Relaxed crystal structures

Ga2AsP (P-4m2), relaxed in r2SCAN:
{"group": "P-4m2", "cell": {"a": 3.929, "c": 5.559}, "sites": [["Ga", "2g", 0, 0.5, 0.2585], ["As", "1a", 0, 0, 0], ["P", "1c", 0.5, 0.5, 0.5]]}
